Relaxed crystal structures

Ag4Sn7Se16 (R-3m), relaxed in r2SCAN+rVV10:
{"group": "R-3m", "cell": {"a": 7.919, "c": 38.126}, "sites": [["Sn", "3a", 0, 0, 0], ["Sn", "18h", 0.1698, 0.8302, 0.0892], ["Ag", "6c", 0, 0, 0.2351], ["Ag", "6c", 0, 0, 0.312], ["Se", "6c", 0, 0, 0.1272], ["Se", "6c", 0, 0, 0.3797], ["Se", "18h", 0.8455, 0.1545, 0.0449], ["Se", "18h", 0.4951, 0.5049, 0.1262]]}

Sn5Se9 (R-3m), relaxed in r2SCAN+rVV10:
{"group": "R-3m", "cell": {"a": 11.616, "c": 19.598}, "sites": [["Sn", "18f", 0.3344, 0, 0], ["Sn", "6c", 0, 0, 0.3344], ["Sn", "6c", 0, 0, 0.1393], ["Se", "18h", 0.1239, 0.8761, 0.0844], ["Se", "18h", 0.4444, 0.5556, 0.0791], ["Se", "18h", 0.7786, 0.2214, 0.082]]}

Fe2SnSe5 (P21/c), relaxed in r2SCAN+rVV10:
{"group": "P2_1/c", "cell": {"a": 17.831, "b": 5.795, "c": 5.946, "beta": 94.39}, "sites": [["Fe", "4e", 0.0805, 0, 0.8391], ["Fe", "4e", 0.2402, 0.0037, 0.5174], ["Sn", "4e", 0.4219, 0.0055, 0.1737], ["Se", "4e", 0.0459, 0.6308, 0.6947], ["Se", "4e", 0.1143, 0.3704, -0.0164], ["Se", "4e", 0.2072, 0.6338, 0.3727], ["Se", "4e", 0.2709, 0.3714, 0.6591], ["Se", "4e", 0.3769, 0.9342, 0.6106]]}

Fe3Se7 (C2/c), relaxed in r2SCAN+rVV10:
{"group": "C2/c", "cell": {"a": 41.51, "b": 5.755, "c": 5.978, "beta": 105.8}, "sites": [["Fe", "8f", 0.7857, 0.25, 0.8882], ["Fe", "8f", 0.8571, 0.2505, 0.6634], ["Fe", "8f", 0.928, 0.2481, 0.4425], ["Se", "8f", 0.7705, 0.8805, 0.7225], ["Se", "8f", 0.8009, 0.6194, 0.0539], ["Se", "8f", 0.842, 0.881, 0.4987], ["Se", "8f", 0.8722, 0.6199, 0.8304], ["Se", "8f", 0.9136, 0.8783, 0.2784], ["Se", "8f", 0.9423, 0.6201, 0.604], ["Se", "8f", 0.9872, 0.1933, 0.5441]]}

Fe3Se7 (P21/c), no spin, relaxed in r2SCAN+rVV10:
{"group": "P2_1/c", "cell": {"a": 20.246, "b": 5.752, "c": 5.931, "beta": 94.25}, "sites": [["Fe", "4e", 0.0707, 0.0001, 0.1974], ["Fe", "4e", 0.2122, 0.0006, 0.5931], ["Fe", "4e", 0.3559, 0.0004, 0.9871], ["Se", "4e", 0.0405, 0.6307, 0.3262], ["Se", "4e", 0.101, 0.1308, 0.5687], ["Se", "4e", 0.1822, 0.6307, 0.7211], ["Se", "4e", 0.2428, 0.1301, 0.9645], ["Se", "4e", 0.3234, 0.6261, 0.1114], ["Se", "4e", 0.3847, 0.1298, 0.3623], ["Se", "4e", 0.4618, 0.6473, 0.464]]}

Fe6SnSe14 (P-1), no spin, relaxed in r2SCAN+rVV10:
{"group": "P-1", "cell": {"a": 21.795, "b": 5.763, "c": 5.955, "alpha": 89.89, "beta": 88, "gamma": 96.47}, "sites": [["Fe", "2i", 0.0658, 0.028, 0.8119], ["Fe", "2i", 0.066, 0.5279, 0.312], ["Fe", "2i", 0.1979, 0.0841, 0.4365], ["Fe", "2i", 0.1978, 0.5841, 0.935], ["Fe", "2i", 0.3289, 0.1456, 0.0605], ["Fe", "2i", 0.3313, 0.636, 0.5568], ["Se", "2i", 0.0378, 0.6467, 0.6789], ["Se", "2i", 0.0379, 0.8854, 0.1789], ["Se", "2i", 0.0941, 0.4094, 0.9449], ["Se", "2i", 0.0941, 0.1706, 0.4453], ["Se", "2i", 0.1699, 0.7029, 0.3027], ["Se", "2i", 0.1697, 0.9416, 0.8036], ["Se", "2i", 0.2262, 0.4661, 0.5688], ["Se", "2i", 0.2256, 0.227, 0.0698], ["Se", "2i", 0.3023, 0.7588, 0.9313], ["Se", "2i", 0.3019, 0.9954, 0.4288], ["Se", "2i", 0.3588, 0.5296, 0.1863], ["Se", "2i", 0.3546, 0.2784, 0.6952], ["Se", "2i", 0.4332, 1.1267, 0.1407], ["Se", "2i", 0.4362, 0.7483, 0.6278], ["Sn", "2i", 0.4849, 0.1891, 0.7357]]}

Fe8Sn3Se19 (P21/c), no spin, relaxed in r2SCAN+rVV10:
{"group": "P2_1/c", "cell": {"a": 32.308, "b": 5.77, "c": 5.945, "beta": 86.72}, "sites": [["Fe", "4e", 0.0443, 0, 0.8066], ["Fe", "4e", 0.1327, 0, 0.4196], ["Fe", "4e", 0.2213, -0.0002, 0.0329], ["Fe", "4e", 0.3096, 0.0047, 0.6474], ["Sn", "4e", 0.4103, 0.0043, 0.2417], ["Sn", "2b", 0.5, 0, 0], ["Se", "4e", 0.0254, 0.6307, 0.6759], ["Se", "4e", 0.0631, 0.3693, 0.9372], ["Se", "4e", 0.1139, 0.6307, 0.289], ["Se", "4e", 0.1517, 0.3693, 0.5503], ["Se", "4e", 0.2024, 0.6308, -0.0977], ["Se", "4e", 0.2401, 0.3703, 0.1641], ["Se", "4e", 0.2913, 0.6337, 0.5163], ["Se", "4e", 0.3262, 0.3718, 0.778], ["Se", "4e", 0.3846, 0.9369, 0.686], ["Se", "2d", 0.5, 0, 0.5]]}

Fe2SnSe5 (P-1), no spin, relaxed in r2SCAN+rVV10:
{"group": "P-1", "cell": {"a": 17.76, "b": 5.802, "c": 5.943, "alpha": 89.88, "beta": 93.99, "gamma": 94.01}, "sites": [["Fe", "2i", 0.0809, 0.0171, 0.8372], ["Fe", "2i", 0.0808, 0.5173, 0.3373], ["Fe", "2i", 0.2417, 0.0563, 0.5127], ["Fe", "2i", 0.2414, 0.5464, 0.0123], ["Sn", "2i", 0.4222, 0.0872, 0.156], ["Sn", "2i", 0.426, 0.5891, 0.67], ["Se", "2i", 0.0462, 0.6407, 0.6936], ["Se", "2i", 0.0462, 0.8791, 0.1938], ["Se", "2i", 0.1149, 0.3948, 0.9812], ["Se", "2i", 0.115, 0.1543, 0.4812], ["Se", "2i", 0.2085, 0.678, 0.3693], ["Se", "2i", 0.2085, 0.91, 0.8684], ["Se", "2i", 0.2725, 0.4304, 0.6541], ["Se", "2i", 0.2719, 0.1862, 0.1539], ["Se", "2i", 0.3802, 0.0205, 0.6005], ["Se", "2i", 0.3789, 0.6405, 0.1055]]}

Fe4SnSe9 (P-1), relaxed in r2SCAN+rVV10:
{"group": "P-1", "cell": {"a": 5.77, "b": 5.942, "c": 29.203, "alpha": 93.8, "beta": 86.78, "gamma": 89.96}, "sites": [["Sn", "2i", 0.1267, 0.6182, 0.047], ["Sn", "2i", 0.6295, 0.1059, 0.0472], ["Fe", "2i", 0.0914, 0.1345, 0.1566], ["Fe", "2i", 0.6033, 0.6338, 0.1565], ["Fe", "2i", 0.0699, 0.5219, 0.2546], ["Fe", "2i", 0.5694, 0.0219, 0.2546], ["Fe", "2i", 0.0417, 0.913, 0.3528], ["Fe", "2i", 0.5417, 0.413, 0.3528], ["Fe", "2i", 0.0139, 0.3043, 0.4509], ["Fe", "2i", 0.5139, 0.8043, 0.4509], ["Se", "2i", 0.1792, 0.1789, 0.0736], ["Se", "2i", 0.5639, 0.6748, 0.0734], ["Se", "2i", 0.9777, 0.7612, 0.1376], ["Se", "2i", 0.7282, 0.2604, 0.1374], ["Se", "2i", 0.2251, 0.503, 0.1773], ["Se", "2i", 0.4578, 0.003, 0.1772], ["Se", "2i", 0.9454, 0.1519, 0.2336], ["Se", "2i", 0.7056, 0.6517, 0.2336], ["Se", "2i", 0.1943, 0.8923, 0.2756], ["Se", "2i", 0.4329, 0.3923, 0.2756], ["Se", "2i", 0.9169, 0.5426, 0.3318], ["Se", "2i", 0.6784, 0.0425, 0.3318], ["Se", "2i", 0.1665, 0.2832, 0.3737], ["Se", "2i", 0.4051, 0.7833, 0.3737], ["Se", "2i", 0.8891, 0.934, 0.43], ["Se", "2i", 0.6505, 0.4339, 0.43], ["Se", "2i", 0.1387, 0.6746, 0.4719], ["Se", "2i", 0.3773, 0.1747, 0.4719]]}

AgFe2SnSe6 (P-1), relaxed in PBEsol:
{"group": "P-1", "cell": {"a": 11.313, "b": 5.816, "c": 5.927, "alpha": 90.1, "beta": 104.89, "gamma": 76.31}, "sites": [["Fe", "2i", 0.1338, 0.9449, 0.8878], ["Fe", "2i", 0.1321, 0.4378, 0.3839], ["Sn", "2i", 0.4228, 0.8214, 0.5229], ["Ag", "2i", 0.4295, 0.2424, 1.0144], ["Se", "2i", 0.0773, 0.5974, 0.7242], ["Se", "2i", 0.0747, 0.8305, 0.2171], ["Se", "2i", 0.1926, 0.2778, 1.0541], ["Se", "2i", 0.1807, 0.053, 0.5506], ["Se", "2i", 0.3504, 0.7422, 1.0615], ["Se", "2i", 0.3426, 0.4324, 0.5777]]}

Fe8SnSe18 (P-1), relaxed in r2SCAN+rVV10:
{"group": "P-1", "cell": {"a": 27.691, "b": 5.757, "c": 5.954, "alpha": 89.92, "beta": 97.3, "gamma": 95.11}, "sites": [["Fe", "2i", 0.0522, 0.0223, 0.8513], ["Fe", "2i", 0.0522, 0.5222, 0.3511], ["Fe", "2i", 0.1564, 0.0667, 0.5536], ["Fe", "2i", 0.1566, 0.5665, 0.0537], ["Fe", "2i", 0.2609, 0.1112, 0.2567], ["Fe", "2i", 0.2609, 0.6112, 0.7553], ["Fe", "2i", 0.3646, 0.1612, 0.9588], ["Fe", "2i", 0.3665, 0.6514, 0.4567], ["Se", "2i", 0.0299, 0.6434, 0.7014], ["Se", "2i", 0.0299, 0.8821, 0.2014], ["Se", "2i", 0.0744, 0.4011, 0.0011], ["Se", "2i", 0.0744, 0.1623, 0.501], ["Se", "2i", 0.1343, 0.6879, 0.4038], ["Se", "2i", 0.1343, 0.9265, 0.9039], ["Se", "2i", 0.1788, 0.4456, 0.7034], ["Se", "2i", 0.1788, 0.2068, 0.2038], ["Se", "2i", 0.2388, 0.7324, 0.1063], ["Se", "2i", 0.2387, 0.9712, 0.6071], ["Se", "2i", 0.2833, 0.4907, 0.406], ["Se", "2i", 0.2829, 0.2517, 0.9066], ["Se", "2i", 0.3435, 0.7768, 0.8138], ["Se", "2i", 0.3433, 0.0135, 0.3111], ["Se", "2i", 0.3882, 0.5426, 0.1026], ["Se", "2i", 0.385, 0.2917, 0.6089], ["Se", "2i", 0.4472, 0.1332, 0.1012], ["Se", "2i", 0.4495, 0.7545, 0.5902], ["Sn", "2i", 0.4883, 0.1912, 0.7272]]}

Fe8SnSe18 (P21), relaxed in r2SCAN+rVV10:
{"group": "P2_1", "cell": {"a": 27.368, "b": 5.762, "c": 5.95, "beta": 90.27}, "sites": [["Fe", "2a", 0.0522, 0.0001, 0.0715], ["Fe", "2a", 0.0522, 0.5, 0.5715], ["Fe", "2a", 0.1564, 0.0002, 0.7144], ["Fe", "2a", 0.1565, 0.5, 0.2145], ["Fe", "2a", 0.261, 0.0001, 0.3581], ["Fe", "2a", 0.2606, 0.5004, 0.8565], ["Fe", "2a", 0.3642, 0.0062, 1.0015], ["Fe", "2a", 0.3663, 0.4946, 0.4996], ["Se", "2a", 0.0299, 0.6307, 0.9344], ["Se", "2a", 0.0299, 0.8694, 0.4344], ["Se", "2a", 0.0744, 0.3694, 0.2086], ["Se", "2a", 0.0744, 0.1307, 0.7085], ["Se", "2a", 0.1342, 0.6307, 0.5774], ["Se", "2a", 0.1343, 0.8694, 0.0773], ["Se", "2a", 0.1787, 0.3695, 0.8514], ["Se", "2a", 0.1788, 0.1307, 0.3518], ["Se", "2a", 0.2386, 0.6308, 0.2203], ["Se", "2a", 0.2386, 0.8697, 0.7211], ["Se", "2a", 0.2832, 0.3706, 0.4944], ["Se", "2a", 0.2829, 0.1317, 0.996], ["Se", "2a", 0.3431, 0.6312, 0.8684], ["Se", "2a", 0.3433, 0.8661, 0.3635], ["Se", "2a", 0.3881, 0.3809, 0.1311], ["Se", "2a", 0.3839, 0.13, 0.6408], ["Se", "2a", 0.4492, 0.9637, 0.0924], ["Se", "2a", 0.4486, 0.5878, 0.5931], ["Sn", "2a", 0.513, 0.6667, 0.2704]]}

Fe8SnSe18 (P21/c), relaxed in r2SCAN+rVV10:
{"group": "P2_1/c", "cell": {"a": 27.016, "b": 5.763, "c": 5.956, "beta": 91.37}, "sites": [["Fe", "4e", 0.0528, 0, 0.8261], ["Fe", "4e", 0.1585, 0.0001, 0.4784], ["Fe", "4e", 0.2643, 0.0002, 0.1314], ["Fe", "4e", 0.3699, 0.0022, 0.7808], ["Sn", "2d", 0.5, 0, 0.5], ["Se", "4e", 0.0303, 0.6306, 0.687], ["Se", "4e", 0.0754, 0.3693, 0.9653], ["Se", "4e", 0.136, 0.6307, 0.3393], ["Se", "4e", 0.1811, 0.3695, 0.6176], ["Se", "4e", 0.2418, 0.6305, -0.0076], ["Se", "4e", 0.2867, 0.3692, 0.2704], ["Se", "4e", 0.3476, 0.6317, 0.6457], ["Se", "4e", 0.3925, 0.3712, 0.9217], ["Se", "4e", 0.4523, 0.9193, 0.8778]]}

Fe8SnSe18 (Pnnm), relaxed in r2SCAN+rVV10:
{"group": "Pnnm", "cell": {"a": 4.792, "b": 54.157, "c": 3.605}, "sites": [["Sn", "2a", 0, 0, 0], ["Fe", "4g", 1.0844, 0.1177, 0], ["Fe", "4g", 1.0832, 0.2236, 0], ["Fe", "4g", 1.083, 0.3293, 0], ["Fe", "4g", 1.0782, 0.4346, 0], ["Se", "4g", 0.2902, 0.0513, 0], ["Se", "4g", 0.8701, 0.0783, 0], ["Se", "4g", 0.297, 0.1569, 0], ["Se", "4g", 0.869, 0.1845, 0], ["Se", "4g", 0.2972, 0.2627, 0], ["Se", "4g", 0.869, 0.2902, 0], ["Se", "4g", 0.2976, 0.3685, 0], ["Se", "4g", 0.8688, 0.3958, 0], ["Se", "4g", 0.2035, 0.4765, 0]]}
